Relaxed structures from a DFT study of SiF4 adsorbed on bare rutile TiO2(110)

They can include metastable forms and reference structures, such as a clean host or a free molecule. Learned potentials proposed many of the starting structures, and made any amorphous part.

A slab (F4H12O78SiTi36), relaxed in r2SCAN+rVV10 with the first 54 atoms held:
131
Lattice="10.9719 0 0 3.3121 10.4601 0 0 0 27" pbc="T T F"
H 0.693 0.504 5
H 3.074 2.247 5
H 5.455 3.991 5
H 7.835 5.734 5
H 10.216 7.477 5
H 12.597 9.221 5
H 6.201 1.511 5.433
O 2.484 1.582 5.391
O 4.865 3.325 5.391
H 8.581 3.255 5.433
H 10.962 4.998 5.433
O 7.245 5.068 5.391
H 2.371 6.741 5.433
O 9.626 6.812 5.391
H 4.751 8.485 5.433
O 12.007 8.555 5.391
H 7.132 10.228 5.433
O 3.415 10.299 5.391
O 6.676 0.872 6.001
O 9.057 2.615 6.001
O 11.438 4.358 6.001
O 2.846 6.102 6.001
O 5.227 7.845 6.001
O 7.608 9.588 6.001
Ti 0 0 7.27
Ti 5.486 0 7.27
O 9.032 0.152 7.27
O 4.321 1.591 7.27
Ti 2.381 1.743 7.27
Ti 7.867 1.743 7.27
O 11.413 1.895 7.27
O 6.701 3.335 7.27
Ti 4.761 3.487 7.27
Ti 10.247 3.487 7.27
O 2.821 3.639 7.27
O 9.082 5.078 7.27
Ti 1.656 5.23 7.27
Ti 7.142 5.23 7.27
O 5.202 5.382 7.27
O 11.463 6.821 7.27
Ti 4.037 6.973 7.27
Ti 9.523 6.973 7.27
O 7.583 7.125 7.27
O 2.871 8.565 7.27
Ti 6.417 8.717 7.27
Ti 11.903 8.717 7.27
O 9.963 8.869 7.27
O 5.252 10.308 7.27
O 6.676 0.872 8.538
O 9.057 2.615 8.538
O 11.438 4.358 8.538
O 2.846 6.102 8.538
O 5.227 7.845 8.538
O 7.608 9.588 8.538
O 2.398 1.727 9.312
O 4.78 3.472 9.306
O 7.164 5.218 9.306
O 9.543 6.96 9.306
O 11.927 8.706 9.306
O 3.337 10.45 9.311
Ti 1.23 0.835 10.489
Ti 3.604 2.574 10.47
Ti 5.989 4.319 10.462
O 4.814 5.921 10.548
Ti 8.372 6.065 10.467
O 7.196 7.665 10.549
Ti 10.755 7.81 10.463
O 9.577 9.409 10.548
Ti 13.14 9.555 10.47
O 8.644 0.693 10.553
O 4.74 1.028 10.564
O 11.024 2.436 10.558
O 7.12 2.772 10.559
O 2.433 4.179 10.553
O 9.501 4.516 10.559
O 11.883 6.26 10.559
O 3.292 8.002 10.564
O 5.672 9.745 10.571
Ti 6.708 0.839 10.686
Ti 9.087 2.582 10.682
Ti 11.468 4.327 10.683
Ti 2.878 6.069 10.686
Ti 5.26 7.81 10.684
Ti 7.641 9.556 10.684
O 4.782 3.482 11.84
O 7.158 5.222 11.845
O 9.538 6.965 11.845
O 11.914 8.705 11.84
O 2.401 1.741 11.852
O 3.321 10.449 11.852
O 6.697 0.854 12.529
O 9.069 2.605 12.526
O 11.454 4.35 12.526
O 2.867 6.084 12.529
O 5.253 7.812 12.527
O 7.641 9.562 12.527
Ti 4.782 3.475 13.633
Ti 7.159 5.218 13.638
Ti 9.541 6.962 13.639
Ti 11.921 8.703 13.633
Ti 2.406 1.732 13.66
Ti 3.328 10.442 13.66
O 9.067 0.091 13.947
O 4.323 1.623 13.942
O 11.458 1.847 13.932
O 2.88 3.595 13.946
O 2.852 8.58 13.943
O 5.248 10.326 13.903
Ti 7.885 1.73 14.012
O 6.697 3.364 13.962
Ti 10.261 3.48 14
O 9.072 5.104 13.966
Ti 1.676 5.217 14.012
O 5.255 5.331 13.972
O 11.448 6.843 13.963
Ti 4.057 6.959 14.014
O 7.632 7.071 13.973
Ti 6.439 8.701 14.002
O 10.008 8.812 13.972
Ti 8.819 10.445 14.014
O 6.695 0.86 15.078
O 9.095 2.583 15.075
O 11.466 4.325 15.075
O 2.865 6.087 15.079
O 5.235 7.855 15.076
O 7.609 9.591 15.076
F 0.165 0.112 16.098
F 2.241 1.633 16.092
Si 1.058 1.073 16.975
F 11.175 2.244 17.512
F 1.666 0.25 18.139

A slab (F4H12O78SiTi36), relaxed in r2SCAN+rVV10 with the first 54 atoms held:
131
Lattice="10.9719 0 0 3.3121 10.4601 0 0 0 27" pbc="T T F"
H 0.693 0.504 5
H 3.074 2.247 5
H 5.455 3.991 5
H 7.835 5.734 5
H 10.216 7.477 5
H 12.597 9.221 5
H 6.201 1.511 5.433
O 2.484 1.582 5.391
O 4.865 3.325 5.391
H 8.581 3.255 5.433
H 10.962 4.998 5.433
O 7.245 5.068 5.391
H 2.371 6.741 5.433
O 9.626 6.812 5.391
H 4.751 8.485 5.433
O 12.007 8.555 5.391
H 7.132 10.228 5.433
O 3.415 10.299 5.391
O 6.676 0.872 6.001
O 9.057 2.615 6.001
O 11.438 4.358 6.001
O 2.846 6.102 6.001
O 5.227 7.845 6.001
O 7.608 9.588 6.001
Ti 0 0 7.27
Ti 5.486 0 7.27
O 9.032 0.152 7.27
O 4.321 1.591 7.27
Ti 2.381 1.743 7.27
Ti 7.867 1.743 7.27
O 11.413 1.895 7.27
O 6.701 3.335 7.27
Ti 4.761 3.487 7.27
Ti 10.247 3.487 7.27
O 2.821 3.639 7.27
O 9.082 5.078 7.27
Ti 1.656 5.23 7.27
Ti 7.142 5.23 7.27
O 5.202 5.382 7.27
O 11.463 6.821 7.27
Ti 4.037 6.973 7.27
Ti 9.523 6.973 7.27
O 7.583 7.125 7.27
O 2.871 8.565 7.27
Ti 6.417 8.717 7.27
Ti 11.903 8.717 7.27
O 9.963 8.869 7.27
O 5.252 10.308 7.27
O 6.676 0.872 8.538
O 9.057 2.615 8.538
O 11.438 4.358 8.538
O 2.846 6.102 8.538
O 5.227 7.845 8.538
O 7.608 9.588 8.538
O 2.401 1.728 9.305
O 4.789 3.476 9.308
O 7.163 5.217 9.314
O 9.539 6.955 9.308
O 11.927 8.703 9.305
O 3.334 10.445 9.308
O 8.645 0.69 10.547
Ti 1.229 0.837 10.469
O 11.027 2.434 10.547
Ti 3.615 2.58 10.458
O 2.434 4.179 10.546
Ti 5.996 4.327 10.483
Ti 8.367 6.059 10.483
Ti 10.748 7.807 10.458
O 9.576 9.408 10.546
Ti 13.133 9.55 10.469
O 4.741 1.029 10.562
O 7.122 2.772 10.57
O 9.502 4.514 10.57
O 4.815 5.922 10.555
O 11.882 6.258 10.563
O 7.194 7.665 10.555
O 3.291 8.002 10.564
O 5.672 9.746 10.564
Ti 6.708 0.838 10.683
Ti 9.089 2.58 10.687
Ti 11.471 4.326 10.683
Ti 2.877 6.069 10.685
Ti 5.259 7.813 10.687
Ti 7.638 9.556 10.685
O 2.395 1.737 11.844
O 4.767 3.478 11.838
O 9.542 6.975 11.837
O 11.918 8.711 11.844
O 3.327 10.452 11.846
O 7.157 5.223 11.865
O 6.702 0.844 12.527
O 9.09 2.581 12.527
O 11.466 4.332 12.527
O 2.866 6.081 12.529
O 5.247 7.829 12.53
O 7.632 9.571 12.529
Ti 2.4 1.731 13.639
Ti 4.777 3.474 13.63
Ti 9.542 6.963 13.63
Ti 11.921 8.704 13.638
Ti 3.335 10.441 13.642
Ti 7.167 5.209 13.682
O 6.68 3.34 13.919
O 9.095 5.108 13.918
O 9.086 0.1 13.977
O 4.307 1.613 13.955
Ti 7.885 1.719 14.006
O 11.458 1.837 13.977
Ti 10.276 3.47 14.006
O 2.866 3.58 13.969
Ti 1.677 5.218 14.014
O 5.244 5.32 13.953
O 11.457 6.85 13.955
Ti 4.059 6.956 14.014
O 7.641 7.075 13.953
O 2.863 8.589 13.96
Ti 6.438 8.699 14.014
O 10.017 8.817 13.968
O 5.243 10.332 13.96
Ti 8.814 10.444 14.013
O 6.695 0.861 15.073
O 9.043 2.646 15.078
O 11.452 4.346 15.074
O 2.867 6.086 15.078
O 5.253 7.822 15.078
O 7.628 9.572 15.078
F 7.263 5.086 16.047
F 7.229 2.901 17.381
Si 7.785 4.349 17.354
F 9.334 4.421 17.398
F 7.2 5.146 18.558

A slab (F4H12O78SiTi36), relaxed in r2SCAN+rVV10 with the first 54 atoms held:
131
Lattice="10.9719 0 0 3.3121 10.4601 0 0 0 27" pbc="T T F"
H 0.693 0.504 5
H 3.074 2.247 5
H 5.455 3.991 5
H 7.835 5.734 5
H 10.216 7.477 5
H 12.597 9.221 5
H 6.201 1.511 5.433
O 2.484 1.582 5.391
O 4.865 3.325 5.391
H 8.581 3.255 5.433
H 10.962 4.998 5.433
O 7.245 5.068 5.391
H 2.371 6.741 5.433
O 9.626 6.812 5.391
H 4.751 8.485 5.433
O 12.007 8.555 5.391
H 7.132 10.228 5.433
O 3.415 10.299 5.391
O 6.676 0.872 6.001
O 9.057 2.615 6.001
O 11.438 4.358 6.001
O 2.846 6.102 6.001
O 5.227 7.845 6.001
O 7.608 9.588 6.001
Ti 0 0 7.27
Ti 5.486 0 7.27
O 9.032 0.152 7.27
O 4.321 1.591 7.27
Ti 2.381 1.743 7.27
Ti 7.867 1.743 7.27
O 11.413 1.895 7.27
O 6.701 3.335 7.27
Ti 4.761 3.487 7.27
Ti 10.247 3.487 7.27
O 2.821 3.639 7.27
O 9.082 5.078 7.27
Ti 1.656 5.23 7.27
Ti 7.142 5.23 7.27
O 5.202 5.382 7.27
O 11.463 6.821 7.27
Ti 4.037 6.973 7.27
Ti 9.523 6.973 7.27
O 7.583 7.125 7.27
O 2.871 8.565 7.27
Ti 6.417 8.717 7.27
Ti 11.903 8.717 7.27
O 9.963 8.869 7.27
O 5.252 10.308 7.27
O 6.676 0.872 8.538
O 9.057 2.615 8.538
O 11.438 4.358 8.538
O 2.846 6.102 8.538
O 5.227 7.845 8.538
O 7.608 9.588 8.538
O 2.398 1.727 9.312
O 4.78 3.472 9.306
O 7.164 5.218 9.306
O 9.543 6.96 9.306
O 11.927 8.705 9.306
O 3.337 10.45 9.312
Ti 1.231 0.834 10.488
Ti 3.605 2.572 10.471
Ti 5.988 4.319 10.462
O 4.813 5.921 10.548
Ti 8.373 6.063 10.468
O 7.195 7.665 10.549
Ti 10.756 7.81 10.462
O 9.577 9.409 10.548
Ti 13.14 9.555 10.471
O 8.644 0.693 10.553
O 4.74 1.028 10.565
O 11.024 2.436 10.557
O 7.12 2.772 10.56
O 2.433 4.179 10.553
O 9.501 4.516 10.56
O 11.883 6.26 10.56
O 3.292 8.002 10.565
O 5.672 9.745 10.572
Ti 6.708 0.839 10.686
Ti 9.088 2.581 10.683
Ti 11.47 4.326 10.683
Ti 2.878 6.069 10.686
Ti 5.26 7.81 10.684
Ti 7.641 9.553 10.684
O 4.782 3.483 11.841
O 7.157 5.223 11.845
O 9.538 6.966 11.845
O 11.914 8.706 11.841
O 2.401 1.742 11.852
O 3.32 10.45 11.852
O 6.697 0.853 12.53
O 9.07 2.604 12.527
O 11.454 4.35 12.527
O 2.868 6.083 12.53
O 5.253 7.812 12.527
O 7.641 9.56 12.527
Ti 4.781 3.476 13.634
Ti 7.159 5.217 13.639
Ti 9.542 6.962 13.639
Ti 11.92 8.703 13.634
Ti 2.405 1.732 13.66
Ti 3.328 10.442 13.66
O 9.068 0.091 13.948
O 4.323 1.623 13.942
O 11.457 1.846 13.934
O 2.88 3.595 13.948
O 2.852 8.581 13.942
O 5.248 10.325 13.901
Ti 7.885 1.73 14.013
O 6.697 3.364 13.963
Ti 10.261 3.48 14
O 9.072 5.104 13.965
Ti 1.676 5.217 14.013
O 5.255 5.331 13.973
O 11.448 6.843 13.962
Ti 4.056 6.959 14.014
O 7.632 7.071 13.974
Ti 6.44 8.699 14.002
O 10.008 8.811 13.973
Ti 8.818 10.446 14.014
O 6.695 0.859 15.079
O 9.093 2.585 15.075
O 11.467 4.323 15.075
O 2.864 6.089 15.079
O 5.235 7.854 15.076
O 7.608 9.592 15.076
F 0.165 0.106 16.095
F 2.241 1.627 16.094
Si 1.063 1.058 16.977
F 11.181 2.224 17.53
F 1.676 0.222 18.13

A slab (F4H12O78SiTi36), relaxed in r2SCAN+rVV10 with the first 54 atoms held:
131
Lattice="10.9719 0 0 3.3121 10.4601 0 0 0 27" pbc="T T F"
H 0.693 0.504 5
H 3.074 2.247 5
H 5.455 3.991 5
H 7.835 5.734 5
H 10.216 7.477 5
H 12.597 9.221 5
H 6.201 1.511 5.433
O 2.484 1.582 5.391
O 4.865 3.325 5.391
H 8.581 3.255 5.433
H 10.962 4.998 5.433
O 7.245 5.068 5.391
H 2.371 6.741 5.433
O 9.626 6.812 5.391
H 4.751 8.485 5.433
O 12.007 8.555 5.391
H 7.132 10.228 5.433
O 3.415 10.299 5.391
O 6.676 0.872 6.001
O 9.057 2.615 6.001
O 11.438 4.358 6.001
O 2.846 6.102 6.001
O 5.227 7.845 6.001
O 7.608 9.588 6.001
Ti 0 0 7.27
Ti 5.486 0 7.27
O 9.032 0.152 7.27
O 4.321 1.591 7.27
Ti 2.381 1.743 7.27
Ti 7.867 1.743 7.27
O 11.413 1.895 7.27
O 6.701 3.335 7.27
Ti 4.761 3.487 7.27
Ti 10.247 3.487 7.27
O 2.821 3.639 7.27
O 9.082 5.078 7.27
Ti 1.656 5.23 7.27
Ti 7.142 5.23 7.27
O 5.202 5.382 7.27
O 11.463 6.821 7.27
Ti 4.037 6.973 7.27
Ti 9.523 6.973 7.27
O 7.583 7.125 7.27
O 2.871 8.565 7.27
Ti 6.417 8.717 7.27
Ti 11.903 8.717 7.27
O 9.963 8.869 7.27
O 5.252 10.308 7.27
O 6.676 0.872 8.538
O 9.057 2.615 8.538
O 11.438 4.358 8.538
O 2.846 6.102 8.538
O 5.227 7.845 8.538
O 7.608 9.588 8.538
O 2.402 1.728 9.305
O 4.789 3.476 9.308
O 7.164 5.216 9.314
O 9.54 6.954 9.308
O 11.927 8.703 9.305
O 3.334 10.445 9.308
O 8.645 0.69 10.547
Ti 1.232 0.833 10.469
O 11.027 2.434 10.547
Ti 3.616 2.579 10.458
O 2.434 4.178 10.546
Ti 6 4.323 10.483
Ti 8.368 6.057 10.483
Ti 10.751 7.803 10.458
O 9.576 9.408 10.546
Ti 13.134 9.549 10.469
O 4.741 1.029 10.563
O 7.122 2.772 10.57
O 9.502 4.514 10.57
O 4.815 5.922 10.555
O 11.883 6.258 10.563
O 7.195 7.665 10.555
O 3.291 8.002 10.565
O 5.673 9.745 10.565
Ti 6.709 0.835 10.682
Ti 9.092 2.578 10.686
Ti 11.472 4.323 10.683
Ti 2.879 6.067 10.686
Ti 5.26 7.81 10.688
Ti 7.64 9.554 10.685
O 2.395 1.737 11.844
O 4.767 3.478 11.838
O 9.542 6.975 11.837
O 11.918 8.711 11.844
O 3.327 10.453 11.846
O 7.157 5.223 11.865
O 6.703 0.843 12.526
O 9.091 2.579 12.527
O 11.467 4.331 12.527
O 2.867 6.08 12.529
O 5.247 7.828 12.531
O 7.632 9.569 12.529
Ti 2.4 1.73 13.638
Ti 4.778 3.473 13.631
Ti 9.543 6.962 13.63
Ti 11.922 8.703 13.638
Ti 3.335 10.441 13.642
Ti 7.166 5.21 13.683
O 6.681 3.339 13.918
O 9.095 5.107 13.917
O 9.086 0.099 13.978
O 4.308 1.613 13.955
Ti 7.886 1.719 14.005
O 11.459 1.836 13.978
Ti 10.276 3.47 14.006
O 2.866 3.579 13.969
Ti 1.678 5.217 14.013
O 5.244 5.319 13.954
O 11.458 6.849 13.954
Ti 4.059 6.957 14.014
O 7.641 7.075 13.954
O 2.864 8.589 13.96
Ti 6.439 8.699 14.014
O 10.018 8.816 13.969
O 5.243 10.331 13.959
Ti 8.816 10.444 14.013
O 6.695 0.861 15.073
O 9.043 2.646 15.078
O 11.453 4.346 15.074
O 2.867 6.086 15.078
O 5.253 7.822 15.078
O 7.628 9.572 15.078
F 7.264 5.082 16.049
F 7.23 2.894 17.376
Si 7.788 4.341 17.353
F 9.337 4.412 17.396
F 7.205 5.134 18.56

A slab (F4H12O78SiTi36), relaxed in r2SCAN+rVV10 with the first 54 atoms held:
131
Lattice="10.9719 0 0 3.3121 10.4601 0 0 0 27" pbc="T T F"
H 0.693 0.504 5
H 3.074 2.247 5
H 5.455 3.991 5
H 7.835 5.734 5
H 10.216 7.477 5
H 12.597 9.221 5
H 6.201 1.511 5.433
O 2.484 1.582 5.391
O 4.865 3.325 5.391
H 8.581 3.255 5.433
H 10.962 4.998 5.433
O 7.245 5.068 5.391
H 2.371 6.741 5.433
O 9.626 6.812 5.391
H 4.751 8.485 5.433
O 12.007 8.555 5.391
H 7.132 10.228 5.433
O 3.415 10.299 5.391
O 6.676 0.872 6.001
O 9.057 2.615 6.001
O 11.438 4.358 6.001
O 2.846 6.102 6.001
O 5.227 7.845 6.001
O 7.608 9.588 6.001
Ti 0 0 7.27
Ti 5.486 0 7.27
O 9.032 0.152 7.27
O 4.321 1.591 7.27
Ti 2.381 1.743 7.27
Ti 7.867 1.743 7.27
O 11.413 1.895 7.27
O 6.701 3.335 7.27
Ti 4.761 3.487 7.27
Ti 10.247 3.487 7.27
O 2.821 3.639 7.27
O 9.082 5.078 7.27
Ti 1.656 5.23 7.27
Ti 7.142 5.23 7.27
O 5.202 5.382 7.27
O 11.463 6.821 7.27
Ti 4.037 6.973 7.27
Ti 9.523 6.973 7.27
O 7.583 7.125 7.27
O 2.871 8.565 7.27
Ti 6.417 8.717 7.27
Ti 11.903 8.717 7.27
O 9.963 8.869 7.27
O 5.252 10.308 7.27
O 6.676 0.872 8.538
O 9.057 2.615 8.538
O 11.438 4.358 8.538
O 2.846 6.102 8.538
O 5.227 7.845 8.538
O 7.608 9.588 8.538
O 2.407 1.725 9.314
O 4.771 3.458 9.296
O 7.172 5.218 9.295
O 9.544 6.961 9.312
O 11.921 8.696 9.295
O 3.352 10.454 9.296
Ti 5.95 4.308 10.406
Ti 13.159 9.586 10.406
O 8.648 0.704 10.523
O 11.011 2.442 10.537
O 2.431 4.195 10.538
O 4.802 5.922 10.523
Ti 8.357 6.081 10.484
O 7.193 7.664 10.547
Ti 10.742 7.827 10.484
O 9.578 9.411 10.547
Ti 1.282 0.89 10.576
O 4.758 1.019 10.581
Ti 3.542 2.544 10.576
Ti 9.082 2.582 10.573
O 7.13 2.768 10.554
O 9.501 4.512 10.56
Ti 2.881 6.075 10.573
O 11.886 6.259 10.56
O 3.293 7.993 10.554
O 5.676 9.726 10.58
Ti 6.696 0.85 10.685
Ti 11.458 4.341 10.681
Ti 5.252 7.827 10.685
Ti 7.634 9.562 10.684
O 2.397 1.735 11.845
O 4.789 3.496 11.827
O 7.135 5.231 11.824
O 11.918 8.733 11.824
O 3.308 10.446 11.827
O 9.535 6.97 11.861
O 6.726 0.842 12.537
O 9.087 2.582 12.509
O 11.469 4.326 12.528
O 2.879 6.072 12.509
O 5.251 7.796 12.537
O 7.647 9.545 12.536
Ti 4.778 3.463 13.617
Ti 7.15 5.215 13.61
Ti 11.927 8.713 13.61
Ti 3.342 10.446 13.617
Ti 9.565 6.928 13.683
Ti 10.175 3.366 13.825
Ti 1.805 5.271 13.825
O 4.353 1.622 13.911
O 11.438 1.852 13.924
O 6.693 3.351 13.933
O 2.867 3.611 13.925
O 9.071 5.054 13.856
O 11.5 6.833 13.856
O 2.87 8.586 13.932
O 5.225 10.295 13.911
O 9.084 0.098 13.963
Ti 7.849 1.699 14.015
O 5.25 5.325 13.963
Ti 4.096 6.985 14.015
O 7.644 7.054 13.977
Ti 6.46 8.694 14.008
O 10.024 8.797 13.977
Ti 8.819 10.422 14.008
Ti 2.416 1.707 14.118
O 9.086 2.618 15.033
O 2.846 6.084 15.033
O 6.69 0.845 15.088
O 5.26 7.833 15.088
O 7.617 9.588 15.078
O 11.381 4.447 15.171
F 2.405 1.722 15.874
F 9.905 6.462 15.997
Si 10.819 5.213 16.456
F 9.891 4.33 17.345
F 11.94 5.831 17.346
